Relaxed point defects in AlGeP (P3m1)

Each is one defect in a periodic cell, named by the atoms that it adds and removes. Nearby atoms may have rearranged, and its site needn't be the most stable one. Unless it was free, the lattice is the bulk crystal's, which may come from another functional.

Al in place of one P atom (Al19Ge18P17, charge -1, atomic moments summing to 0.4 μB), relaxed in r2SCAN:
54
Lattice="-11.7602 0 0 -5.8801 -10.1847 0 -5.8801 3.3949 9.6404" pbc="T T T"
Al -9.799 -10.162 0.025
Al -13.696 -3.417 0.017
Al -5.899 -3.417 0.018
P -13.698 -7.913 0.708
P -5.894 -7.915 0.706
P -9.798 -1.19 0.717
P -9.797 -7.908 0.808
P -11.743 -4.545 0.799
P -7.852 -4.546 0.8
P -3.918 -4.539 0.776
P -5.884 -1.136 0.777
P -1.954 -1.135 0.776
Al -17.666 -7.823 3.064
Al -13.696 -7.816 3.068
Al -15.676 -4.51 3.133
Al -9.806 -1.234 3.094
Al -13.696 -1.126 3.133
Al -5.902 -1.122 3.134
Al -9.797 -7.916 3.168
Al -11.754 -4.531 3.163
Al -7.84 -4.53 3.164
P -9.797 -5.658 3.94
P -17.64 -5.609 3.917
P -13.712 -5.603 3.917
P -11.777 -2.305 3.906
P -7.823 -2.301 3.905
P -15.68 -2.237 3.864
P -13.702 1.144 3.91
Al -9.79 1.067 3.949
P -5.893 1.148 3.909
Ge -15.678 -2.274 6.221
Ge -17.627 -5.663 6.287
Ge -13.73 -5.664 6.286
Ge -9.798 -5.665 6.299
Ge -11.756 -2.251 6.272
Ge -7.838 -2.25 6.271
Ge -13.703 1.118 6.279
Ge -5.893 1.117 6.277
Ge -9.8 1.155 6.336
Ge -19.592 -6.799 7.134
Ge -11.766 -6.8 7.132
Ge -17.63 -3.386 7.112
Ge -13.725 -3.387 7.111
Ge -9.797 -3.39 7.124
Ge -15.679 -0.025 7.104
Ge -15.679 -6.78 7.201
Ge -11.753 -0.005 7.188
Ge -7.845 -0.003 7.186
Al -17.62 -3.392 9.604
Al -13.734 -3.392 9.604
Al -9.796 -3.395 9.61
Al -15.677 -0.037 9.598
Al -17.63 3.375 9.624
Al -13.726 3.377 9.626

P in place of one Al atom (Al17Ge18P19, charge +2), relaxed in r2SCAN:
54
Lattice="-11.7602 0 0 -5.8801 -10.1847 0 -5.8801 3.3949 9.6404" pbc="T T T"
Al -5.879 -3.396 0.013
P -5.883 -8.05 0.732
P -9.894 -1.081 0.737
P -1.862 -1.074 0.736
P -13.706 -7.914 0.801
P -9.812 -7.918 0.8
P -11.763 -4.553 0.802
P -7.847 -4.527 0.796
P -3.912 -4.531 0.796
P -5.884 -1.129 0.792
Al -17.64 -7.963 3.165
Al -13.711 -7.909 3.172
Al -9.808 -7.909 3.171
Al -15.668 -4.527 3.157
Al -11.76 -4.531 3.172
Al -7.853 -4.528 3.157
Al -13.679 -1.102 3.162
Al -9.84 -1.102 3.164
Al -5.879 -1.107 3.151
P -17.64 -5.67 3.869
P -11.76 -2.261 3.927
P -15.663 -2.244 3.863
P -7.855 -2.245 3.862
P -13.727 1.144 3.921
P -9.793 1.144 3.923
P -13.708 -5.655 3.957
P -9.811 -5.656 3.96
P -5.879 1.156 3.955
Ge -17.638 -5.672 6.246
Ge -15.677 -2.265 6.236
Ge -7.839 -2.266 6.237
Ge -13.762 -5.633 6.328
Ge -9.758 -5.632 6.331
Ge -11.76 -2.254 6.292
Ge -13.713 1.123 6.288
Ge -9.805 1.122 6.289
Ge -5.881 1.081 6.325
Ge -19.578 -6.802 7.133
Ge -15.7 -6.804 7.135
Ge -11.761 -6.791 7.124
Ge -17.638 -3.402 7.086
Ge -13.724 -3.367 7.131
Ge -9.795 -3.365 7.131
Ge -15.663 -0.019 7.13
Ge -7.858 -0.02 7.132
Ge -11.76 0.004 7.155
P -11.755 -6.793 9.608
Al -19.582 -6.744 9.607
Al -15.702 -6.749 9.609
Al -21.507 -3.405 9.604
Al -17.638 -3.403 9.607
Al -13.775 -3.402 9.604
Al -19.567 -0.044 9.608
Al -15.716 -0.048 9.607

P in place of one Al atom (Al17Ge18P19, charge -2), loosely relaxed in r2SCAN:
54
Lattice="-11.7602 0 0 -5.8801 -10.1847 0 -5.8801 3.3949 9.6404" pbc="T T T"
Al -13.665 -10.146 0.013
Al -9.848 -10.148 0.016
Al -11.759 -6.743 0.031
Al -5.882 -3.393 0.015
Al -7.754 -6.795 0.06
Al -4.01 -6.799 0.058
P -5.885 -7.995 0.763
P -13.726 -7.877 0.769
P -9.796 -7.878 0.771
P -11.76 -4.488 0.8
P -7.846 -4.523 0.773
P -3.918 -4.525 0.772
P -9.605 -1.159 0.767
P -2.139 -1.159 0.758
P -5.878 -1.12 0.79
Al -17.643 -7.863 3.06
Al -13.72 -7.889 3.125
Al -9.8 -7.888 3.126
Al -15.674 -4.496 3.128
Al -7.844 -4.498 3.128
Al -13.741 -1.079 3.096
Al -9.775 -1.079 3.101
Al -5.879 -1.118 3.129
Al -11.761 -4.496 3.15
P -17.638 -5.614 3.912
P -13.713 -5.63 3.941
P -9.808 -5.629 3.94
P -15.672 -2.234 3.91
P -11.759 -2.206 3.879
P -7.846 -2.236 3.912
P -13.713 1.175 3.897
P -9.809 1.177 3.895
P -5.879 1.151 3.861
Ge -5.882 1.097 6.243
Ge -13.711 -5.663 6.347
Ge -9.808 -5.662 6.344
Ge -17.639 -5.634 6.278
Ge -15.668 -2.27 6.286
Ge -11.758 -2.255 6.265
Ge -7.85 -2.27 6.286
Ge -13.722 1.148 6.272
Ge -9.8 1.147 6.271
Ge -15.677 -0.002 7.133
Ge -11.762 0.014 7.14
Ge -7.847 -0.003 7.134
Ge -11.76 -6.872 7.189
Ge -19.585 -6.776 7.161
Ge -15.696 -6.779 7.163
Ge -17.64 -3.379 7.168
Ge -13.706 -3.382 7.181
Ge -9.812 -3.382 7.181
P -17.633 2.555 9.474
Al -15.7 0.049 9.618
Al -7.827 0.041 9.619

P in place of one Al atom (Al17Ge18P19, charge -1, atomic moments summing to 0.4 μB), loosely relaxed in r2SCAN:
54
Lattice="-11.7602 0 0 -5.8801 -10.1847 0 -5.8801 3.3949 9.6404" pbc="T T T"
Al -13.69 -10.138 0.011
Al -9.829 -10.138 0.012
Al -11.76 -6.763 0.015
Al -5.88 -3.386 0.021
Al -7.765 -6.776 0.058
Al -3.997 -6.776 0.058
P -9.71 -1.145 0.749
P -2.047 -1.143 0.748
P -5.882 -7.962 0.757
P -13.731 -7.875 0.779
P -9.791 -7.875 0.779
P -11.76 -4.519 0.809
P -7.848 -4.506 0.789
P -3.912 -4.505 0.789
P -5.88 -1.11 0.784
Al -17.641 -7.856 3.063
Al -13.724 -7.892 3.137
Al -9.796 -7.891 3.138
Al -15.669 -4.495 3.147
Al -7.849 -4.495 3.147
Al -13.712 -1.076 3.114
Al -9.807 -1.076 3.114
Al -5.879 -1.114 3.127
Al -11.76 -4.506 3.165
P -17.639 -5.608 3.918
P -15.667 -2.226 3.898
P -11.76 -2.222 3.896
P -7.852 -2.226 3.898
P -5.88 1.149 3.866
P -13.708 1.18 3.902
P -9.812 1.18 3.901
P -13.711 -5.635 3.967
P -9.808 -5.634 3.966
Ge -5.88 1.091 6.228
Ge -17.64 -5.635 6.279
Ge -15.668 -2.263 6.273
Ge -7.851 -2.262 6.273
Ge -11.759 -2.245 6.274
Ge -13.717 1.146 6.274
Ge -9.805 1.145 6.274
Ge -13.731 -5.641 6.359
Ge -9.787 -5.639 6.358
Ge -11.759 -6.859 7.146
Ge -17.64 -3.375 7.147
Ge -15.675 0 7.128
Ge -7.848 0 7.128
Ge -19.579 -6.78 7.162
Ge -15.701 -6.781 7.162
Ge -13.709 -3.36 7.184
Ge -9.809 -3.36 7.185
Ge -11.761 0.017 7.151
P -17.637 2.35 9.342
Al -15.699 0.014 9.623
Al -7.821 0.014 9.624

P in place of one Ge atom (Al48Ge47P49, charge +1), relaxed in r2SCAN:
144
Lattice="5.8801 10.1847 -9.6404 5.8801 10.1847 9.6404 11.7602 -6.7898 -9.6404" pbc="T T T"
Al 15.675 2.261 -16.144
Al 17.642 5.669 -16.144
P 15.701 4.518 -15.351
Ge 13.695 1.119 -13.02
Ge 11.775 4.531 -13.013
Ge 15.682 4.524 -12.982
Ge 13.721 7.902 -13.014
Ge 17.637 7.945 -13.02
P 17.638 3.398 -12.19
Ge 11.755 6.795 -12.152
Ge 13.721 -3.383 -12.147
Ge 15.655 0.017 -12.13
Ge 13.726 3.371 -12.131
Ge 15.707 6.803 -12.131
Ge 19.577 6.806 -12.13
Ge 21.552 10.182 -12.146
Al 11.756 -0.001 -9.652
Al 7.842 6.795 -9.65
Al 11.753 6.795 -9.653
Al 17.641 10.192 -9.652
Al 9.802 3.4 -9.649
Al 13.711 3.399 -9.64
Al 15.674 6.799 -9.64
Al 9.799 10.183 -9.65
Al 13.718 10.184 -9.648
P 11.76 -4.525 -8.861
P 9.798 -1.128 -8.865
P 13.717 -1.13 -8.865
P 11.759 2.263 -8.865
P 15.692 2.272 -8.902
P 17.64 5.648 -8.901
P 9.799 5.662 -8.862
P 13.716 5.663 -8.868
P 7.839 9.057 -8.859
P 11.759 9.055 -8.861
P 15.683 9.059 -8.865
P 19.6 9.059 -8.865
P 17.639 12.453 -8.864
P 21.562 12.453 -8.862
Al 9.798 -1.125 -6.505
Al 13.726 -1.127 -6.505
Al 7.842 2.266 -6.501
Al 11.763 2.266 -6.505
Al 15.696 2.272 -6.522
Al 17.643 5.644 -6.522
Al 5.882 5.663 -6.49
Al 9.801 5.656 -6.502
Al 13.722 5.66 -6.505
Al 7.85 9.05 -6.501
Al 19.601 9.049 -6.506
Al 11.765 9.056 -6.501
Al 15.681 9.053 -6.505
Al 9.798 12.446 -6.491
Al 13.721 12.447 -6.5
Al 17.635 12.45 -6.504
P 13.732 1.14 -5.755
P 17.641 7.912 -5.755
P 7.844 -2.264 -5.736
P 11.763 -2.255 -5.742
P 5.885 1.134 -5.732
P 9.804 1.137 -5.737
P 7.839 4.531 -5.729
P 11.763 4.529 -5.738
P 15.684 4.528 -5.744
P 5.882 7.946 -5.708
P 9.806 7.921 -5.733
P 13.722 7.922 -5.738
P 7.822 11.307 -5.708
P 11.757 11.319 -5.728
P 15.68 11.314 -5.735
P 19.598 11.314 -5.742
P 13.723 14.709 -5.732
P 17.646 14.713 -5.735
Ge 5.883 1.118 -3.365
Ge 9.791 1.144 -3.371
Ge 13.723 1.134 -3.383
Ge 3.928 4.53 -3.371
Ge 7.82 4.536 -3.363
Ge 11.759 4.52 -3.371
Ge 15.677 4.524 -3.373
Ge 9.816 7.908 -3.369
Ge 13.722 7.919 -3.371
Ge 17.637 7.912 -3.383
Ge 11.736 11.323 -3.362
Ge 15.661 11.312 -3.368
Ge 9.798 14.696 -3.371
Ge 13.73 14.709 -3.364
Ge 5.873 7.926 -3.341
Ge 7.826 11.314 -3.34
Ge 3.918 0.002 -2.508
Ge 7.853 -0.009 -2.503
Ge 11.761 0.025 -2.51
Ge 5.877 3.389 -2.499
Ge 9.794 3.414 -2.501
Ge 13.724 3.395 -2.508
Ge 17.64 3.398 -2.511
Ge 7.857 6.811 -2.486
Ge 11.777 6.783 -2.498
Ge 15.684 6.79 -2.509
Ge 9.79 10.162 -2.486
Ge 13.702 10.183 -2.502
Ge 17.622 10.175 -2.51
Ge 11.766 13.588 -2.498
Ge 15.697 13.578 -2.505
Ge 13.72 16.978 -2.509
Al 5.88 10.187 -0.063
Al 1.959 3.395 -0.007
Al 5.874 3.387 0.001
Al 9.796 3.396 -0.005
Al 13.72 3.396 -0.009
Al 3.918 6.782 0.003
Al 7.843 6.781 0.006
Al 11.768 6.787 0.002
Al 15.682 6.793 -0.01
Al 9.81 10.188 0.005
Al 13.718 10.191 -0.006
Al 7.848 13.588 0.002
Al 11.766 13.591 0
Al 9.802 16.979 -0.007
P 7.829 9.062 0.742
P 3.91 2.257 0.787
P 7.837 2.261 0.78
P 5.88 5.654 0.779
P 9.804 5.659 0.781
P 13.732 5.655 0.787
P 11.764 9.053 0.781
P 9.806 12.453 0.778
P 13.723 12.455 0.779
P 11.763 15.858 0.788
Al 5.885 5.656 3.141
Al 9.8 5.658 3.141
Al 13.724 5.658 3.149
Al 7.831 9.059 3.121
Al 11.761 9.056 3.141
Al 9.805 12.447 3.141
P 3.921 4.524 3.905
P 5.883 7.922 3.898
P 9.796 7.926 3.89
P 7.843 11.317 3.898
P 9.804 14.715 3.905
Ge 5.873 7.914 6.268
Ge 9.79 7.923 6.262
Ge 7.839 11.319 6.267
Al 5.881 10.187 9.63

Al in place of one Ge atom (Al49Ge47P48, charge -1), relaxed in r2SCAN:
144
Lattice="5.8801 10.1847 -9.6404 5.8801 10.1847 9.6404 11.7602 -6.7898 -9.6404" pbc="T T T"
Al 17.648 5.655 -16.153
Al 15.69 2.268 -16.132
P 15.685 4.528 -15.363
Ge 13.727 1.133 -12.994
Ge 11.744 4.52 -13.003
Ge 15.679 4.506 -12.982
Ge 13.726 7.914 -12.997
Ge 17.652 7.922 -12.983
Ge 13.707 3.405 -12.141
Ge 11.762 6.79 -12.143
Ge 15.688 6.786 -12.141
Al 17.625 3.388 -9.673
Al 7.838 6.785 -9.657
Al 19.6 6.806 -9.673
Al 11.761 -0.005 -9.643
Al 9.799 3.392 -9.645
Al 13.718 3.395 -9.645
Al 11.759 6.79 -9.646
Al 15.687 6.787 -9.647
Al 9.8 10.186 -9.65
Al 13.72 10.187 -9.645
Al 17.642 10.186 -9.645
P 11.751 -4.521 -8.875
P 9.799 -1.131 -8.857
P 13.721 -1.133 -8.856
P 11.759 2.26 -8.858
P 15.672 2.26 -8.851
P 9.798 5.657 -8.862
P 13.72 5.661 -8.859
P 17.645 5.656 -8.865
P 7.842 9.043 -8.877
P 11.76 9.055 -8.861
P 15.679 9.055 -8.859
P 19.602 9.064 -8.851
P 17.643 12.452 -8.859
P 21.563 12.45 -8.856
Al 9.809 -1.136 -6.493
Al 13.722 -1.14 -6.491
Al 7.841 2.266 -6.498
Al 11.762 2.26 -6.497
Al 15.677 2.259 -6.496
Al 5.881 5.669 -6.497
Al 9.802 5.667 -6.498
Al 13.722 5.659 -6.499
Al 17.642 5.658 -6.51
Al 7.843 9.062 -6.515
Al 11.754 9.059 -6.496
Al 15.683 9.054 -6.499
Al 19.605 9.06 -6.497
Al 9.797 12.446 -6.515
Al 13.715 12.445 -6.496
Al 17.646 12.45 -6.498
P 7.844 11.318 -5.809
P 7.845 -2.263 -5.726
P 11.763 -2.266 -5.722
P 5.881 1.134 -5.73
P 9.8 1.132 -5.729
P 13.72 1.128 -5.724
P 7.843 4.531 -5.734
P 11.762 4.525 -5.733
P 15.684 4.526 -5.73
P 5.886 7.926 -5.724
P 9.801 7.924 -5.726
P 13.719 7.925 -5.738
P 17.645 7.922 -5.732
P 11.76 11.319 -5.724
P 15.685 11.319 -5.732
P 19.606 11.321 -5.725
P 13.721 14.712 -5.735
P 17.641 14.714 -5.733
Ge 5.88 1.132 -3.36
Ge 9.794 1.139 -3.358
Ge 13.719 1.118 -3.353
Ge 3.912 4.52 -3.363
Ge 7.838 4.542 -3.363
Ge 11.765 4.518 -3.363
Ge 15.674 4.526 -3.359
Ge 13.715 7.923 -3.368
Ge 17.636 7.918 -3.363
Al 7.838 11.313 -3.447
Ge 15.69 11.309 -3.361
Ge 13.702 14.698 -3.365
Ge 5.867 7.939 -3.344
Ge 9.815 7.934 -3.346
Ge 11.754 11.295 -3.343
Ge 9.775 14.708 -3.345
Ge 3.92 0.001 -2.506
Ge 7.841 0 -2.501
Ge 11.749 0.004 -2.501
Ge 1.958 3.391 -2.505
Ge 5.885 3.404 -2.508
Ge 9.796 3.406 -2.504
Ge 13.722 3.387 -2.501
Ge 3.928 6.782 -2.503
Ge 7.843 6.81 -2.507
Ge 11.764 6.781 -2.508
Ge 15.674 6.797 -2.506
Ge 5.903 10.205 -2.507
Ge 9.777 10.201 -2.509
Ge 13.732 10.192 -2.503
Ge 17.652 10.186 -2.5
Ge 7.836 13.551 -2.507
Ge 11.746 13.574 -2.504
Ge 15.669 13.579 -2.503
Ge 9.814 16.974 -2.505
Ge 13.721 16.968 -2.511
Al 1.96 3.394 -0.007
Al 5.885 3.402 -0.014
Al 9.803 3.399 -0.006
Al 13.725 3.397 -0.004
Al 3.92 6.789 -0.005
Al 7.839 6.802 -0.012
Al 11.762 6.792 -0.008
Al 15.677 6.793 -0.012
Al 9.815 10.177 -0.034
Al 13.72 10.185 -0.004
Al 11.751 13.578 -0.008
Al 9.802 16.977 -0.007
P 3.932 2.27 0.763
P 7.843 2.268 0.78
P 5.885 5.661 0.78
P 9.798 5.663 0.779
P 13.72 5.661 0.782
P 7.841 9.063 0.772
P 11.768 9.05 0.791
P 9.794 12.445 0.774
P 13.717 12.451 0.782
P 11.762 15.843 0.781
Al 5.874 5.656 3.142
Al 9.8 5.66 3.139
Al 13.731 5.655 3.146
Al 7.841 9.055 3.127
Al 11.767 9.052 3.145
Al 9.802 12.45 3.129
P 3.923 4.524 3.916
P 5.884 7.924 3.907
P 9.802 7.925 3.908
P 7.843 11.318 3.905
P 9.803 14.711 3.909
Ge 5.88 7.925 6.275
Ge 9.799 7.916 6.276
Ge 7.836 11.312 6.273
Ge 5.881 10.188 7.135
Al 5.881 10.185 9.633

Ge in place of one P atom (Al48Ge49P47, charge -1), relaxed in r2SCAN:
144
Lattice="5.8801 10.1847 -9.6404 5.8801 10.1847 9.6404 11.7602 -6.7898 -9.6404" pbc="T T T"
Al 15.695 2.269 -16.133
Al 17.61 5.675 -16.148
P 15.646 4.533 -15.376
Ge 13.719 1.129 -12.996
Ge 11.756 4.519 -13.006
Ge 15.684 4.517 -13.007
Ge 13.721 7.915 -13.001
Ge 17.645 7.91 -13.008
Ge 13.723 3.399 -12.14
Ge 11.76 6.789 -12.144
Ge 15.685 6.786 -12.144
Al 7.839 6.778 -9.662
Al 11.762 -0.007 -9.642
Al 9.797 3.389 -9.649
Al 13.717 3.391 -9.644
Al 17.625 3.386 -9.642
Al 11.759 6.79 -9.647
Al 15.682 6.787 -9.649
Al 19.6 6.805 -9.642
Al 9.792 10.189 -9.637
Al 13.72 10.184 -9.647
Al 17.642 10.187 -9.644
P 11.735 -4.513 -8.883
P 9.796 -1.129 -8.859
P 13.721 -1.136 -8.857
P 11.756 2.259 -8.859
P 9.802 5.651 -8.866
P 13.72 5.657 -8.861
P 17.642 5.657 -8.858
P 7.841 9.024 -8.886
P 11.759 9.054 -8.865
P 15.682 9.053 -8.861
P 17.642 12.453 -8.859
P 21.565 12.451 -8.857
P 15.67 2.257 -8.844
P 19.601 9.064 -8.845
Al 9.794 -1.117 -6.494
Al 13.721 -1.145 -6.493
Al 7.835 2.269 -6.5
Al 11.767 2.251 -6.497
Al 15.677 2.259 -6.489
Al 5.868 5.647 -6.497
Al 9.816 5.643 -6.502
Al 13.724 5.657 -6.5
Al 17.642 5.656 -6.499
Al 7.844 9.018 -6.511
Al 11.753 9.058 -6.502
Al 15.683 9.051 -6.5
Al 19.603 9.058 -6.489
Al 13.743 12.441 -6.501
Al 17.655 12.447 -6.497
Al 9.832 12.463 -6.508
Ge 7.841 11.315 -5.755
P 7.84 -2.263 -5.728
P 11.738 -2.237 -5.736
P 5.879 1.132 -5.73
P 9.792 1.144 -5.732
P 13.723 1.122 -5.724
P 7.842 4.528 -5.741
P 11.772 4.511 -5.736
P 15.683 4.526 -5.729
P 5.874 7.89 -5.737
P 9.816 7.887 -5.743
P 13.719 7.923 -5.743
P 17.643 7.919 -5.732
P 11.799 11.322 -5.74
P 15.702 11.314 -5.734
P 19.612 11.319 -5.725
P 13.718 14.709 -5.744
P 17.624 14.712 -5.735
Ge 5.876 1.131 -3.36
Ge 9.801 1.128 -3.362
Ge 13.717 1.125 -3.355
Ge 3.913 4.522 -3.362
Ge 7.841 4.527 -3.373
Ge 11.761 4.522 -3.367
Ge 15.676 4.525 -3.358
Ge 5.878 7.928 -3.369
Ge 9.799 7.928 -3.375
Ge 13.712 7.92 -3.375
Ge 17.636 7.913 -3.362
Ge 7.836 11.31 -3.357
Ge 11.749 11.308 -3.372
Ge 15.682 11.306 -3.364
Ge 9.786 14.702 -3.368
Ge 13.714 14.699 -3.376
Ge 3.922 -0.002 -2.496
Ge 7.841 0.001 -2.503
Ge 11.761 -0.008 -2.5
Ge 1.959 3.393 -2.492
Ge 5.888 3.404 -2.51
Ge 9.802 3.397 -2.506
Ge 13.72 3.394 -2.498
Ge 17.639 3.396 -2.494
Ge 3.927 6.792 -2.501
Ge 7.843 6.797 -2.514
Ge 11.755 6.793 -2.509
Ge 15.668 6.798 -2.508
Ge 5.887 10.19 -2.48
Ge 9.794 10.19 -2.485
Ge 13.715 10.187 -2.507
Ge 17.644 10.18 -2.498
Ge 7.839 13.568 -2.481
Ge 11.755 13.577 -2.511
Ge 15.678 13.575 -2.506
Ge 9.802 16.968 -2.499
Ge 13.72 16.961 -2.513
Al 0.008 0.004 0.005
Al 1.96 3.384 0.007
Al 5.888 3.401 -0.02
Al 9.803 3.399 -0.009
Al 13.726 3.395 -0.002
Al 3.918 6.786 -0.003
Al 7.839 6.795 -0.016
Al 11.762 6.792 -0.011
Al 15.672 6.794 -0.018
Al 9.813 10.177 -0.006
Al 13.719 10.181 -0.01
Al 11.755 13.578 -0.014
Al 9.801 16.978 -0.002
P 3.945 2.277 0.757
P 7.847 2.265 0.775
P 5.885 5.664 0.778
P 9.8 5.664 0.776
P 13.716 5.66 0.781
P 11.767 9.05 0.794
P 7.841 9.056 0.779
P 9.799 12.446 0.781
P 13.715 12.445 0.778
P 11.758 15.837 0.78
Al 5.882 5.674 3.142
Al 9.791 5.659 3.138
Al 13.703 5.654 3.145
Al 7.843 9.058 3.138
Al 9.796 12.443 3.14
Al 11.765 9.05 3.15
P 3.943 4.551 3.905
P 5.89 7.934 3.91
P 9.8 7.923 3.907
P 7.841 11.315 3.912
P 9.794 14.698 3.91
Ge 5.878 7.919 6.279
Ge 9.796 7.916 6.277
Ge 7.837 11.31 6.282
